Relaxed structures from a DFT study of the aqueous equilibrium [Al(H2O)6]³⁺ + C5H7NO4²⁻ ⇌ [Al(C5H8NO4)(OH)(H2O)4]⁺ + H2O; ligand, in any protonation state: L-glutamate

They can include metastable forms and fragments. Learned potentials proposed many of the starting structures.

A dissolved species (1 Al, 5 C, 17 H, 1 N and 9 O atoms, charge +1, singlet), relaxed in B3LYP-D4 in a continuum of water:
33
pbc="F F F"
Al 1.956 0.669 0.38
N -1.768 -2.093 -2.192
C -1.663 -0.991 -1.181
C -2.203 -1.446 0.176
C -2.81 -0.311 1.024
C -1.766 0.687 1.503
O -1.097 0.387 2.536
O -1.584 1.74 0.823
C -0.216 -0.469 -1.234
O 0.385 -0.299 -0.128
O 0.259 -0.228 -2.362
H -2.748 -2.368 -2.34
H -1.249 -2.934 -1.899
H -2.286 -0.175 -1.578
H -3.01 -2.17 -0.012
H -1.418 -1.978 0.736
H -3.578 0.211 0.435
H -3.29 -0.766 1.902
O 3.464 1.852 0.84
O 3.08 -0.718 0.476
O 2.334 1.094 -1.511
O 1.434 0.558 2.239
O 0.887 2.291 0.395
H -1.384 -1.791 -3.099
H 4.269 1.414 1.162
H 3.304 2.613 1.423
H 2.772 -1.53 0.054
H 1.655 0.612 -2.07
H 3.211 0.811 -1.819
H 1.809 -0.215 2.689
H 0.427 0.548 2.423
H 0.928 2.839 -0.404
H -0.104 2.154 0.614

A dissolved species (1 Al, 5 C, 13 H, 1 N and 7 O atoms, charge +1, singlet), relaxed in B3LYP-D4 in a continuum of water:
27
pbc="F F F"
Al 0.646 -0.265 -0.935
N -1.273 -0.304 -0.315
C -1.531 0.99 0.363
C -1.341 0.897 1.894
C -0.301 -0.11 2.422
C 1.135 0.082 1.967
O 1.412 -0.173 0.722
O 2.013 0.434 2.761
C -0.626 2.044 -0.298
O 0.325 1.571 -1.042
O -0.826 3.243 -0.111
H -1.876 -0.382 -1.14
H -1.533 -1.095 0.28
H -2.563 1.317 0.175
H -2.307 0.605 2.331
H -1.118 1.905 2.273
H -0.318 -0.06 3.518
H -0.597 -1.136 2.145
O 2.434 -0.058 -1.649
O 0.049 -0.484 -2.78
O 0.798 -2.197 -0.93
H 3.178 -0.161 -1.031
H 2.696 -0.468 -2.49
H -0.112 0.322 -3.299
H 0.464 -1.129 -3.379
H 0.138 -2.765 -1.364
H 1.033 -2.623 -0.087

A dissolved species (1 Al, 5 C, 15 H, 1 N and 8 O atoms, charge +1, singlet), relaxed in B3LYP-D4 in a continuum of water:
30
pbc="F F F"
Al 1.083 0.679 -1.405
N -2.542 -0.825 0.178
C -1.959 0.09 1.212
C -1.234 -0.734 2.305
C 0.278 -1.019 2.11
C 0.658 -1.255 0.661
O 0.108 -2.169 0.008
O 1.474 -0.413 0.127
C -1.032 1.104 0.538
O -0.692 0.837 -0.67
O -0.605 2.054 1.206
H -2.961 -0.303 -0.603
H -1.822 -1.457 -0.213
H -2.804 0.626 1.662
H -1.349 -0.196 3.255
H -1.788 -1.678 2.416
H 0.874 -0.181 2.491
H 0.535 -1.914 2.695
O 0.792 1.559 -2.925
O 0.612 -0.994 -2.303
O 2.996 0.454 -1.798
O 1.573 2.273 -0.351
H -3.277 -1.411 0.594
H 0.773 2.522 -2.853
H -0.096 -0.951 -2.966
H 0.354 -1.673 -1.62
H 3.459 -0.34 -1.482
H 3.28 0.61 -2.714
H 0.879 2.443 0.34
H 2.431 2.263 0.103

A dissolved species (1 Al, 5 C, 15 H, 1 N and 8 O atoms, charge +1, singlet), relaxed in B3LYP-D4 in a continuum of water:
30
pbc="F F F"
Al 0.347 0.723 -2.295
N -1.966 -0.226 1.078
C -0.865 0.612 1.642
C -0.086 -0.123 2.742
C 0.428 -1.546 2.424
C 1.201 -1.621 1.128
O 2.417 -1.54 1.04
O 0.404 -1.732 0.072
C 0.001 1.152 0.499
O -0.5 1.03 -0.683
O 1.093 1.665 0.761
H -1.585 -1.023 0.543
H -2.557 0.317 0.435
H -1.346 1.491 2.098
H 0.755 0.529 3.015
H -0.735 -0.193 3.627
H -0.417 -2.249 2.365
H 1.081 -1.864 3.248
O 0.064 1.751 -3.677
O 1.852 1.875 -1.763
O -1.182 -0.466 -2.781
O 1.312 -0.763 -2.124
H -2.57 -0.593 1.826
H 0.867 -1.476 -0.81
H -0.605 1.484 -4.32
H 1.822 1.985 -0.773
H 1.868 2.766 -2.15
H -2.061 -0.063 -2.884
H -1.31 -1.256 -2.228
H 2.27 -0.645 -2.055

A dissolved species with 12 outer waters (1 Al, 5 C, 41 H, 1 N and 21 O atoms, charge +1, singlet), relaxed in B3LYP-D4 in a continuum of water:
69
pbc="F F F"
Al 1.328 0.942 0.788
N -1.996 -1.953 -2.085
C -2.011 -0.591 -1.474
C -2.954 -0.582 -0.269
C -3.503 0.8 0.13
C -2.492 1.7 0.822
O -2.189 1.432 2.026
O -1.985 2.668 0.184
C -0.556 -0.171 -1.203
O -0.265 0.207 -0.035
O 0.261 -0.211 -2.161
H -2.967 -2.25 -2.331
H -1.585 -2.653 -1.417
H -2.384 0.096 -2.249
H -3.823 -1.2 -0.537
H -2.469 -1.072 0.586
H -3.903 1.309 -0.758
H -4.332 0.636 0.834
O 2.882 1.882 1.505
O 1.884 -0.711 1.343
O 2.308 0.849 -0.875
O 0.382 1.239 2.411
O 0.673 2.684 0.27
H -1.443 -1.972 -2.963
H 3.697 1.371 1.78
H 2.719 2.558 2.18
H 2.341 -1.22 0.66
H 1.747 0.392 -1.555
H 3.206 0.408 -0.834
H 0.547 0.675 3.22
H -0.608 1.385 2.33
H 1.003 3.106 -0.575
H -0.323 2.772 0.27
O -0.764 -3.658 -0.248
H -1.266 -4.449 -0.002
H -0.571 -3.192 0.613
O -2.346 3.098 -2.517
H -2.23 2.903 -1.558
H -1.521 2.784 -2.94
O 4.726 -0.208 -0.585
H 4.772 -1.164 -0.736
H 4.902 -0.088 0.377
O -2.284 -1.028 3.183
H -2.138 -0.85 4.123
H -2.322 -0.135 2.756
O 4.97 0.373 2.125
H 4.529 -0.238 2.769
H 5.747 0.743 2.571
O 3.214 -1.131 3.537
H 2.693 -1.028 2.674
H 3.373 -2.081 3.642
O -4.654 -2.649 -2.833
H -4.705 -3.261 -3.584
H -5.164 -3.082 -2.13
O 0.863 -0.173 4.614
H 0.228 -0.905 4.652
H 1.726 -0.595 4.385
O -0.136 -2.402 2.054
H -0.873 -1.88 2.447
H 0.567 -1.745 1.813
O 0.098 2.169 -3.652
H 0.189 1.271 -3.27
H 0.236 2.07 -4.606
O 1.441 3.864 -1.981
H 1.042 3.284 -2.674
H 2.399 3.8 -2.117
O -0.326 -1.599 -4.486
H 0.071 -1.042 -3.783
H 0.323 -2.301 -4.648

A dissolved species with 12 outer waters (1 Al, 5 C, 37 H, 1 N and 19 O atoms, charge +1, singlet), relaxed in B3LYP-D4 in a continuum of water:
63
pbc="F F F"
Al -0.151 -0.468 0.238
N -1.958 -0.134 1.11
C -1.878 1.102 1.921
C -1.626 0.8 3.415
C -0.762 -0.437 3.729
C 0.623 -0.429 3.115
O 0.742 -0.745 1.864
O 1.613 -0.142 3.807
C -0.789 1.992 1.306
O 0.005 1.41 0.471
O -0.703 3.185 1.616
H -2.645 -0.007 0.363
H -2.311 -0.918 1.663
H -2.814 1.672 1.847
H -2.603 0.637 3.892
H -1.191 1.695 3.881
H -0.651 -0.497 4.819
H -1.274 -1.354 3.402
O 1.522 -0.675 -0.62
O -0.969 -0.109 -1.502
O -0.583 -2.31 0.017
H 2.337 -0.15 -0.365
H 1.575 -0.868 -1.593
H -0.409 0.499 -2.087
H -1.109 -0.927 -2.049
H -0.663 -2.612 -0.924
H -0.047 -3.006 0.515
O 3.872 0.853 2.649
H 4.618 0.331 2.981
H 3.067 0.432 3.046
O -0.77 -2.509 -2.644
H 0.073 -2.249 -3.072
H -1.308 -3.011 -3.304
O 0.49 1.426 -3.058
H -0.165 2.077 -3.413
H 1.068 1.928 -2.43
O 3.658 0.741 -0.024
H 4.481 0.381 -0.387
H 3.782 0.776 0.966
O 1.542 -1.094 -3.279
H 2.384 -1.215 -3.743
H 1.241 -0.179 -3.482
O -1.57 3.072 -3.801
H -1.413 4.013 -3.629
H -2.14 2.765 -3.054
O -2.94 1.96 -1.674
H -3.828 1.63 -1.88
H -2.383 1.159 -1.598
O 0.824 -4.099 1.314
H 1.693 -3.639 1.429
H 1.012 -4.883 0.776
O 2.97 -2.451 1.668
H 2.322 -1.714 1.675
H 3.481 -2.318 0.855
O -2.255 -3.904 -4.465
H -3.052 -3.427 -4.747
H -2.588 -4.747 -4.117
O 1.909 2.684 -1.076
H 2.673 2.126 -0.82
H 1.209 2.379 -0.456
O -2.547 4.363 3.326
H -2.781 5.2 2.899
H -1.903 3.941 2.711
